Relaxed surfaces of LiVSiO4 (Pnma)

Miller indices refer to the conventional cell with roughly a = 10.1 Å, b = 5.7 Å, c = 4.7 Å. A slab's termination, or an adsorbate's site, needn't be the most stable one. Unless it was free, the lattice is the bulk crystal's, which may come from another functional.

A (010) slab (8 Li, 32 O, 8 Si and 8 V atoms, net moment 16 μB), relaxed in r2SCAN:
56
Lattice="4.7191 0 0 0 10.2833 0 0 0 25.9528" pbc="T T F"
Li 0.226 10.041 7.352
O 0.853 3.071 7.542
O 1.356 8.437 7.499
O 1.651 0.514 8.493
O 0.587 5.657 8.472
Si 0.148 4.098 8.586
O 3.784 9.166 8.602
Si 2.187 9.271 8.636
O 3.279 3.969 8.715
V 0.22 7.454 8.735
V 2.15 2.414 8.76
O 0.937 3.482 9.968
O 1.441 8.562 9.959
Li 2.361 5.055 10.133
Li 4.716 10.207 10.226
O 3.38 1.752 10.309
O 3.727 6.962 10.313
O 1.042 1.014 11.502
Si 2.64 0.95 11.548
V 4.715 2.817 11.544
Si 4.448 6.099 11.529
O 1.328 6.154 11.488
O 3.781 4.63 11.567
V 2.37 7.944 11.571
O 3.296 9.755 11.582
O 3.336 1.811 12.796
O 3.75 6.955 12.785
Li 2.356 5.107 12.943
Li 4.716 0.035 13.009
O 0.977 3.331 13.157
O 1.39 8.47 13.168
O 1.421 0.512 14.386
V 2.356 2.325 14.409
Si 0.281 4.191 14.405
O 0.936 5.67 14.371
V 0.011 7.481 14.382
Si 2.089 9.326 14.424
O 3.401 4.127 14.451
O 3.688 9.271 14.464
O 1.021 3.39 15.644
O 1.367 8.463 15.64
Li 2.357 5.218 15.727
Li 0.002 0.087 15.82
O 3.296 1.66 15.984
O 3.801 6.863 15.993
O 0.919 1.173 17.238
V 4.51 2.728 17.193
V 2.58 7.971 17.218
Si 4.547 6.154 17.316
Si 2.508 1.043 17.367
O 1.425 6.259 17.351
O 4.011 4.628 17.46
O 2.947 9.768 17.481
O 3.212 2.071 18.411
O 3.716 6.988 18.454
Li 2.585 5.383 18.601

A (010) slab (8 Li, 32 O, 8 Si and 8 V atoms, net moment 16 μB), relaxed in r2SCAN with the first 22 atoms held:
56
Lattice="4.7191 0 0 0 10.2833 0 0 0 25.7607" pbc="T T F"
O 1.011 1.009 11.552
Si 2.607 0.952 11.552
V 0.003 2.803 11.552
O 3.816 4.624 11.552
Si 4.472 6.093 11.552
O 1.348 6.15 11.552
V 2.356 7.944 11.552
O 3.263 9.766 11.552
O 3.331 1.812 12.784
O 3.748 6.954 12.784
Li 0 0 12.976
Li 2.36 5.142 12.976
O 0.971 3.329 13.169
O 1.389 8.471 13.169
O 1.457 0.518 14.401
V 2.363 2.339 14.401
O 3.371 4.133 14.401
Si 0.247 4.19 14.401
O 0.903 5.659 14.401
V 4.716 7.481 14.401
Si 2.112 9.332 14.401
O 3.708 9.274 14.401
Li 2.128 4.817 7.269
Li 0.231 9.958 7.269
O 0.952 3.274 7.411
O 1.408 8.416 7.411
O 1.608 0.527 8.385
O 0.751 5.668 8.385
Si 0.184 4.139 8.547
Si 2.176 9.281 8.547
O 3.295 4.078 8.559
O 3.783 9.22 8.559
V 2.188 2.358 8.809
V 0.172 7.5 8.809
O 0.909 3.46 9.907
O 1.45 8.602 9.907
Li 2.383 5.069 10.207
Li 4.696 10.211 10.207
O 3.346 1.763 10.303
O 3.733 6.905 10.303
O 1.018 3.351 15.6
O 1.342 8.492 15.6
Li 2.315 5.136 15.875
Li 0.045 10.278 15.875
O 3.324 1.735 15.984
O 3.754 6.877 15.984
V 4.525 2.748 17.208
V 2.554 7.89 17.208
Si 2.556 1.018 17.347
O 0.972 1.236 17.26
O 4.112 4.59 17.323
Si 4.523 6.159 17.347
O 1.387 6.378 17.26
O 2.966 9.732 17.323
O 3.339 1.959 18.409
O 3.74 7.1 18.409

A (101) slab (12 Li, 48 O, 12 Si and 12 V atoms, net moment 24 μB), relaxed in r2SCAN:
84
Lattice="5.6964 0 0 0 11.3144 0 0 0 27.4271" pbc="T T F"
Li 2.773 10.987 7.505
Li 5.605 5.492 7.654
O 1.59 9.688 7.689
O 2.791 3.408 7.839
O 0.127 3.553 7.827
O 4.325 10.175 8.418
V 4.316 2.702 8.571
Si 1.492 3.898 8.714
O 4.281 6.282 8.696
V 4.188 8.265 8.71
O 1.402 5.517 8.871
O 3.065 1.012 9.152
Si 1.398 9.329 9.198
O 5.506 1.158 9.289
Si 4.341 0.016 9.558
O 0.2 8.237 9.576
O 2.63 8.295 9.74
O 4.288 3.875 10.096
Si 4.256 5.492 10.1
O 1.459 3.176 10.17
V 1.453 1.152 10.344
V 1.401 6.763 10.45
O 1.356 10.449 10.371
O 4.264 10.722 11.036
O 3.018 5.893 11.119
O 5.48 5.93 11.133
Li 2.819 9.341 11.549
Li 0.037 3.72 11.574
Li 2.836 3.71 11.585
Li 5.691 9.359 11.56
O 2.674 1.501 12.03
O 0.203 1.457 12.05
O 1.387 7.995 12.099
V 4.275 0.597 12.706
O 4.246 8.26 12.655
V 4.257 6.229 12.796
O 4.283 4.184 12.947
Si 1.433 1.95 13.058
O 1.426 3.561 13.1
O 3.021 10.419 13.535
O 5.485 10.409 13.545
Si 1.399 7.391 13.575
O 0.173 6.305 13.892
O 2.637 6.315 13.882
Si 4.247 9.333 13.852
O 4.274 1.849 14.327
Si 4.281 3.46 14.369
O 1.435 1.226 14.48
V 1.409 10.495 14.631
V 1.427 4.813 14.721
O 1.398 8.464 14.772
O 4.235 8.729 15.328
O 5.523 3.909 15.397
O 3.051 3.953 15.377
Li 5.684 1.7 15.843
Li 2.885 1.689 15.853
Li 2.843 7.365 15.868
Li 5.667 7.383 15.878
O 0.17 10.831 16.308
O 2.632 10.794 16.294
O 1.415 6.002 16.391
V 4.249 9.962 16.978
V 4.301 4.258 17.083
O 4.204 6.275 17.056
O 1.44 1.534 17.331
O 4.307 2.234 17.257
Si 1.407 11.232 17.327
O 5.479 8.429 17.687
Si 1.492 5.394 17.869
O 3.048 8.487 17.851
O 2.658 4.252 18.138
Si 4.246 7.395 18.229
O 0.217 4.398 18.275
O 4.25 11.207 18.556
Si 4.34 1.512 18.713
V 1.339 8.459 18.717
O 1.433 10.442 18.731
V 1.468 2.707 18.857
O 1.477 6.549 19.009
O 2.975 1.856 19.6
O 5.639 2.002 19.588
O 4.438 7.036 19.738
Li 2.757 11.232 19.773
Li 5.621 5.737 19.922

A (121) slab (20 Li, 80 O, 20 Si and 20 V atoms, net moment 40 μB), relaxed in r2SCAN with the first 48 atoms held:
140
Lattice="11.024 0 0 4.0403 10.5685 0 0 0 26.2435" pbc="T T F"
O 2.531 5.236 11.084
Si 3.093 6.743 11.093
O 4.971 3.88 11.189
O 7.662 4.705 11.194
O 6.023 0.959 11.322
V 6.799 2.839 11.287
V 8.813 8.122 11.29
O 11.154 1.383 11.66
O 2.752 2.199 11.705
O 10.642 9.008 11.845
O 8.463 2.123 12.025
O 5.328 8.933 12.165
O 7.951 9.748 12.211
O 13.081 10.172 12.548
V 10.291 3.009 12.58
V 12.305 8.292 12.584
O 11.443 6.427 12.677
O 3.11 7.251 12.682
Si 4.988 4.388 12.778
O 5.549 5.896 12.787
O 8.82 7.175 13.002
Si 6.585 9.613 13.026
Li 0 0 13.122
Li 5.512 0 13.122
Li 2.02 5.284 13.122
Li 7.532 5.284 13.122
Si 8.48 0.955 13.217
O 6.244 3.393 13.242
O 9.515 4.673 13.456
Si 10.077 6.181 13.466
O 11.955 3.317 13.562
O 3.622 4.142 13.567
O 1.983 0.396 13.695
V 2.759 2.276 13.66
V 4.773 7.56 13.663
O 7.114 0.821 14.032
O 9.736 1.636 14.078
O 6.601 8.446 14.218
O 4.423 1.56 14.398
O 12.312 8.37 14.538
O 3.91 9.185 14.584
O 9.041 9.61 14.921
V 6.251 2.446 14.953
O 7.402 5.864 15.049
V 8.265 7.729 14.956
O 10.093 6.689 15.054
Si 11.971 3.825 15.151
O 12.533 5.333 15.16
O 5.865 3.205 7.187
O 13.29 10.171 7.49
O 0.574 1.261 7.653
O 5.991 0.581 7.753
O 8.43 7.847 7.821
O 13.621 6.973 7.999
V 9.723 9.247 7.997
O 11.174 8.211 8.067
V 7.091 4.217 8.173
Si 10.417 0.401 8.278
Li 7.921 0.818 8.281
Si 5.526 2.042 8.294
Si 13.127 5.522 8.332
Li 4.517 6.906 8.321
O 5.778 8.414 8.327
Li 2.296 1.291 8.362
O 6.571 5.963 8.434
Li 10.164 6.521 8.37
O 3.269 4.474 8.517
O 11.616 5.083 8.452
Si 7.081 7.519 8.635
O 8.956 4.388 8.776
V 12.82 8.737 8.8
V 10.752 3.144 8.983
O 9.619 1.655 9.087
O 4.11 1.962 9.055
O 6.716 2.671 9.352
O 14.693 9.797 9.477
O 1.472 2.723 9.726
O 11.922 10.261 9.817
O 9.295 9.528 9.868
O 2.087 0.205 10.155
V 3.34 3.531 10.183
V 5.278 8.955 10.159
O 9.606 6.436 10.339
O 4.446 7.026 10.29
O 7.177 7.771 10.284
Si 9.031 4.926 10.361
Li 4.033 0.493 10.632
O 12.859 7.716 10.608
Si 10.595 10.17 10.681
Li 9.5 0.499 10.769
O 10.294 3.958 10.849
Li 11.511 5.924 10.833
Si 1.506 1.522 10.872
Li 6.09 6.075 10.864
Li 8.974 4.494 15.379
Li 3.554 4.644 15.41
O 4.771 6.611 15.394
Si 13.558 9.047 15.371
Li 5.564 10.069 15.475
Si 4.469 0.398 15.562
O 2.205 2.853 15.635
Li 11.032 10.075 15.611
O 5.458 4.132 15.905
Si 6.033 5.643 15.882
O 7.888 2.797 15.96
O 10.618 3.542 15.953
V 9.786 1.613 16.085
V 11.725 7.037 16.06
O 12.977 10.364 16.088
O 3.143 0.308 16.427
O 5.769 1.041 16.376
O 13.593 7.846 16.517
O 0.372 0.771 16.767
O 8.348 7.897 16.892
O 10.954 8.607 17.188
O 5.445 8.913 17.156
V 4.313 7.424 17.26
V 2.244 1.832 17.444
O 6.108 6.181 17.468
Si 7.984 3.05 17.609
O 11.796 6.094 17.727
O 8.494 4.606 17.809
O 3.449 5.485 17.791
O 9.287 2.154 17.916
Li 10.547 3.663 17.923
Li 4.9 4.048 17.874
Si 1.937 5.046 17.912
Si 9.538 8.527 17.95
Li 12.768 9.277 17.881
Li 7.143 9.751 17.963
Si 4.647 10.168 17.966
V 7.974 6.351 18.071
V 5.341 1.322 18.246
O 3.89 2.357 18.176
O 1.443 3.595 18.244
O 6.634 2.722 18.423
O 9.073 9.987 18.49
O 14.49 9.308 18.59
O 1.774 0.398 18.753
O 9.199 7.364 19.057
